Relaxed structures from a DFT study of HI adsorbed on bare Si(100), with buckled dimers (p(2×2))

They can include metastable forms and reference structures, such as a clean host or a free molecule. Learned potentials proposed many of the starting structures, and made any amorphous part.

A slab (H17ISi56), relaxed in r2SCAN+rVV10 with the first 32 atoms held:
74
Lattice="10.8715 0 0 0 10.8715 0 0 0 26" pbc="T T F"
H 0.814 0.797 5.007
H 6.227 0.815 5
H 1.92 1.904 5.007
H 7.338 1.927 5
H 3.515 3.532 5.007
H 8.969 3.509 5
H 4.622 4.638 5.007
H 10.08 4.62 5
H 6.25 6.233 5.007
H 0.791 6.251 5
H 7.356 7.339 5.007
H 1.903 7.362 5
H 3.533 8.945 5
H 8.951 8.968 5.007
H 4.644 10.056 5
H 10.057 10.074 5.007
Si 0 0 5.929
Si 5.436 0 5.929
Si 2.718 2.718 5.929
Si 8.154 2.718 5.929
Si 0 5.436 5.929
Si 5.436 5.436 5.929
Si 2.718 8.154 5.929
Si 8.154 8.154 5.929
Si 4.077 1.359 7.287
Si 9.513 1.359 7.287
Si 1.359 4.077 7.287
Si 6.795 4.077 7.287
Si 4.077 6.795 7.287
Si 9.513 6.795 7.287
Si 1.359 9.513 7.287
Si 6.795 9.513 7.287
Si 8.146 0.014 8.642
Si 5.47 2.676 8.641
Si 10.83 2.763 8.642
Si 8.163 5.431 8.644
Si 0.044 8.116 8.64
Si 5.394 8.196 8.643
Si 2.735 10.855 8.642
Si 2.708 5.436 8.652
Si 1.358 1.386 9.895
Si 4.099 4.047 9.93
Si 6.772 6.814 9.91
Si 9.537 9.5 9.91
Si 6.809 1.342 10.08
Si 9.495 4.103 10.092
Si 1.377 6.781 10.086
Si 4.059 9.527 10.099
Si 0.021 0.016 11.219
Si 5.427 5.452 11.238
Si 8.155 8.163 11.236
Si 2.697 2.709 11.259
Si 8.117 2.747 11.478
Si 10.863 5.458 11.495
Si 2.733 8.128 11.5
Si 5.448 10.87 11.492
Si 9.575 1.334 12.699
Si 1.438 4.042 12.727
Si 1.22 9.485 12.733
Si 4.133 1.512 12.774
Si 6.625 4.081 12.771
Si 4.201 6.737 12.753
Si 9.5 6.945 12.764
Si 6.77 9.355 12.768
Si 2.165 0.581 13.502
Si 7.428 6.14 13.481
Si 8.835 10.14 13.484
Si 0.503 2.239 13.914
Si 3.273 4.907 13.919
Si 4.981 3.186 14.243
Si 5.845 7.696 14.187
Si 10.43 8.604 14.2
H 0.229 2.461 15.36
I 2.413 5.713 16.112

A slab (H17ISi56), relaxed in r2SCAN+rVV10 with the first 32 atoms held:
74
Lattice="10.8715 0 0 0 10.8715 0 0 0 26" pbc="T T F"
H 0.814 0.797 5.007
H 6.227 0.815 5
H 1.92 1.904 5.007
H 7.338 1.927 5
H 3.515 3.532 5.007
H 8.969 3.509 5
H 4.622 4.638 5.007
H 10.08 4.62 5
H 6.25 6.233 5.007
H 0.791 6.251 5
H 7.356 7.339 5.007
H 1.903 7.362 5
H 3.533 8.945 5
H 8.951 8.968 5.007
H 4.644 10.056 5
H 10.057 10.074 5.007
Si 0 0 5.929
Si 5.436 0 5.929
Si 2.718 2.718 5.929
Si 8.154 2.718 5.929
Si 0 5.436 5.929
Si 5.436 5.436 5.929
Si 2.718 8.154 5.929
Si 8.154 8.154 5.929
Si 4.077 1.359 7.287
Si 9.513 1.359 7.287
Si 1.359 4.077 7.287
Si 6.795 4.077 7.287
Si 4.077 6.795 7.287
Si 9.513 6.795 7.287
Si 1.359 9.513 7.287
Si 6.795 9.513 7.287
Si 8.145 0.005 8.644
Si 5.478 2.673 8.642
Si 10.838 2.76 8.641
Si 8.161 5.422 8.642
Si 2.701 5.452 8.642
Si 0.043 8.112 8.643
Si 5.393 8.192 8.641
Si 2.728 -0.001 8.652
Si 1.337 1.388 9.93
Si 4.079 4.05 9.895
Si 6.771 6.808 9.91
Si 9.536 9.494 9.91
Si 6.813 1.333 10.093
Si 9.499 4.094 10.08
Si 1.378 6.78 10.099
Si 4.059 9.527 10.086
Si 5.416 5.42 11.219
Si 8.152 8.145 11.236
Si 0.008 10.855 11.239
Si 2.739 2.726 11.258
Si 8.19 2.689 11.478
Si 10.861 5.438 11.492
Si 2.703 8.179 11.5
Si 5.446 10.849 11.495
Si 3.997 1.393 12.727
Si 6.731 4.1 12.701
Si 4.217 6.822 12.735
Si 9.682 1.355 12.771
Si 1.306 3.925 12.773
Si 9.537 6.951 12.767
Si 6.809 9.363 12.763
Si 1.234 9.569 12.753
Si 3.274 4.854 13.502
Si 7.472 6.165 13.484
Si 8.881 10.168 13.482
Si 2.161 0.528 13.917
Si 4.933 3.195 13.917
Si 0.454 2.252 14.243
Si 5.879 7.704 14.2
Si 10.462 8.611 14.188
H 5.208 2.978 15.365
I 3.018 10.595 16.112

A slab (H17ISi56), relaxed in r2SCAN+rVV10 with the first 32 atoms held:
74
Lattice="10.8715 0 0 0 10.8715 0 0 0 26" pbc="T T F"
H 0.814 0.797 5.007
H 6.227 0.815 5
H 1.92 1.904 5.007
H 7.338 1.927 5
H 3.515 3.532 5.007
H 8.969 3.509 5
H 4.622 4.638 5.007
H 10.08 4.62 5
H 6.25 6.233 5.007
H 0.791 6.251 5
H 7.356 7.339 5.007
H 1.903 7.362 5
H 3.533 8.945 5
H 8.951 8.968 5.007
H 4.644 10.056 5
H 10.057 10.074 5.007
Si 0 0 5.929
Si 5.436 0 5.929
Si 2.718 2.718 5.929
Si 8.154 2.718 5.929
Si 0 5.436 5.929
Si 5.436 5.436 5.929
Si 2.718 8.154 5.929
Si 8.154 8.154 5.929
Si 4.077 1.359 7.287
Si 9.513 1.359 7.287
Si 1.359 4.077 7.287
Si 6.795 4.077 7.287
Si 4.077 6.795 7.287
Si 9.513 6.795 7.287
Si 1.359 9.513 7.287
Si 6.795 9.513 7.287
Si 8.143 0.01 8.644
Si 5.473 2.677 8.646
Si 10.828 2.762 8.637
Si 2.708 5.447 8.644
Si 8.162 5.428 8.647
Si 0.042 8.116 8.646
Si 5.391 8.199 8.642
Si 2.737 10.853 8.641
Si 1.343 1.376 9.884
Si 4.091 4.059 9.914
Si 6.77 6.82 9.906
Si 9.531 9.499 9.914
Si 6.808 1.334 10.093
Si 9.495 4.095 10.094
Si 1.384 6.782 10.093
Si 4.063 9.527 10.105
Si 2.729 2.688 11.216
Si 5.436 5.438 11.239
Si 8.152 8.153 11.239
Si 0.031 10.861 11.216
Si 8.144 2.721 11.491
Si 10.869 5.446 11.492
Si 2.72 8.149 11.514
Si 5.441 10.87 11.514
Si 9.616 1.309 12.717
Si 4.045 1.487 12.741
Si 1.409 3.975 12.718
Si 1.232 9.546 12.742
Si 6.649 4.072 12.764
Si 4.234 6.802 12.78
Si 9.517 6.941 12.765
Si 6.787 9.355 12.78
Si 3.477 4.724 13.498
Si 7.459 6.13 13.498
Si 8.867 10.113 13.495
Si 2.259 0.461 13.886
Si 0.556 2.162 13.964
Si 5.003 3.12 14.193
Si 5.889 7.7 14.235
Si 10.47 8.586 14.193
H 0.182 2.536 15.355
I 2.927 10.661 16.172

A slab (H17ISi56), relaxed in r2SCAN+rVV10 with the first 32 atoms held:
74
Lattice="10.8715 0 0 0 10.8715 0 0 0 26" pbc="T T F"
H 0.814 0.797 5.007
H 6.227 0.815 5
H 1.92 1.904 5.007
H 7.338 1.927 5
H 3.515 3.532 5.007
H 8.969 3.509 5
H 4.622 4.638 5.007
H 10.08 4.62 5
H 6.25 6.233 5.007
H 0.791 6.251 5
H 7.356 7.339 5.007
H 1.903 7.362 5
H 3.533 8.945 5
H 8.951 8.968 5.007
H 4.644 10.056 5
H 10.057 10.074 5.007
Si 0 0 5.929
Si 5.436 0 5.929
Si 2.718 2.718 5.929
Si 8.154 2.718 5.929
Si 0 5.436 5.929
Si 5.436 5.436 5.929
Si 2.718 8.154 5.929
Si 8.154 8.154 5.929
Si 4.077 1.359 7.287
Si 9.513 1.359 7.287
Si 1.359 4.077 7.287
Si 6.795 4.077 7.287
Si 4.077 6.795 7.287
Si 9.513 6.795 7.287
Si 1.359 9.513 7.287
Si 6.795 9.513 7.287
Si 8.144 0.009 8.644
Si 5.48 2.67 8.64
Si 10.828 2.765 8.642
Si 2.708 5.444 8.646
Si 8.163 5.428 8.645
Si 0.048 8.105 8.64
Si 5.388 8.204 8.642
Si 2.728 10.863 8.647
Si 1.342 1.389 9.905
Si 4.099 4.051 9.902
Si 6.771 6.824 9.899
Si 9.539 9.489 9.897
Si 6.81 1.334 10.095
Si 9.496 4.101 10.097
Si 1.381 6.774 10.1
Si 4.053 9.534 10.105
Si 2.724 2.719 11.243
Si 5.435 5.438 11.219
Si 8.156 8.158 11.228
Si 0.007 10.87 11.219
Si 5.432 0.001 11.514
Si 8.148 2.72 11.487
Si 0.002 5.44 11.511
Si 2.715 8.153 11.512
Si 9.635 1.343 12.73
Si 6.652 4.08 12.741
Si 4.093 1.518 12.784
Si 1.351 3.93 12.774
Si 4.214 6.775 12.758
Si 9.52 6.954 12.764
Si 6.779 9.351 12.766
Si 1.215 9.524 12.763
Si 2.033 0.707 13.514
Si 3.416 4.716 13.521
Si 7.46 6.135 13.482
Si 8.839 10.159 13.489
Si 0.408 2.26 14.18
Si 5.032 3.163 14.234
Si 5.872 7.688 14.211
Si 10.43 8.61 14.219
I 2.395 2.361 16.972
H 3.591 2.673 18.04

A slab (H17ISi56), relaxed in r2SCAN+rVV10 with the first 32 atoms held:
74
Lattice="10.8715 0 0 0 10.8715 0 0 0 26" pbc="T T F"
H 0.814 0.797 5.007
H 6.227 0.815 5
H 1.92 1.904 5.007
H 7.338 1.927 5
H 3.515 3.532 5.007
H 8.969 3.509 5
H 4.622 4.638 5.007
H 10.08 4.62 5
H 6.25 6.233 5.007
H 0.791 6.251 5
H 7.356 7.339 5.007
H 1.903 7.362 5
H 3.533 8.945 5
H 8.951 8.968 5.007
H 4.644 10.056 5
H 10.057 10.074 5.007
Si 0 0 5.929
Si 5.436 0 5.929
Si 2.718 2.718 5.929
Si 8.154 2.718 5.929
Si 0 5.436 5.929
Si 5.436 5.436 5.929
Si 2.718 8.154 5.929
Si 8.154 8.154 5.929
Si 4.077 1.359 7.287
Si 9.513 1.359 7.287
Si 1.359 4.077 7.287
Si 6.795 4.077 7.287
Si 4.077 6.795 7.287
Si 9.513 6.795 7.287
Si 1.359 9.513 7.287
Si 6.795 9.513 7.287
Si 8.141 0.003 8.647
Si 5.477 2.684 8.647
Si 10.829 2.761 8.636
Si 2.715 5.449 8.647
Si 8.174 5.416 8.638
Si 0.034 8.113 8.647
Si 5.389 8.2 8.636
Si 2.724 10.866 8.648
Si 1.331 1.388 9.906
Si 4.094 4.058 9.928
Si 6.78 6.811 9.878
Si 9.532 9.497 9.928
Si 6.814 1.34 10.086
Si 9.5 4.09 10.095
Si 1.379 6.776 10.086
Si 4.058 9.532 10.093
Si 0.005 -0.001 11.243
Si 2.72 2.714 11.243
Si 5.458 5.459 11.231
Si 8.131 8.132 11.231
Si 5.411 0.032 11.491
Si 8.18 2.686 11.493
Si 0.033 5.41 11.493
Si 2.686 8.179 11.491
Si 4.005 1.477 12.747
Si 6.662 4.027 12.737
Si 4.137 6.762 12.723
Si 9.562 6.927 12.736
Si 6.828 9.453 12.723
Si 1.241 9.585 12.747
Si 9.697 1.379 12.792
Si 1.34 3.893 12.792
Si 3.404 4.68 13.481
Si 7.607 5.982 13.515
Si 8.91 10.187 13.481
Si 2.181 0.537 13.912
Si 5.946 7.644 13.941
Si 4.989 3.124 14.161
Si 10.465 8.6 14.161
Si 0.466 2.253 14.291
H 5.711 7.879 15.39
I 3.068 10.523 16.072
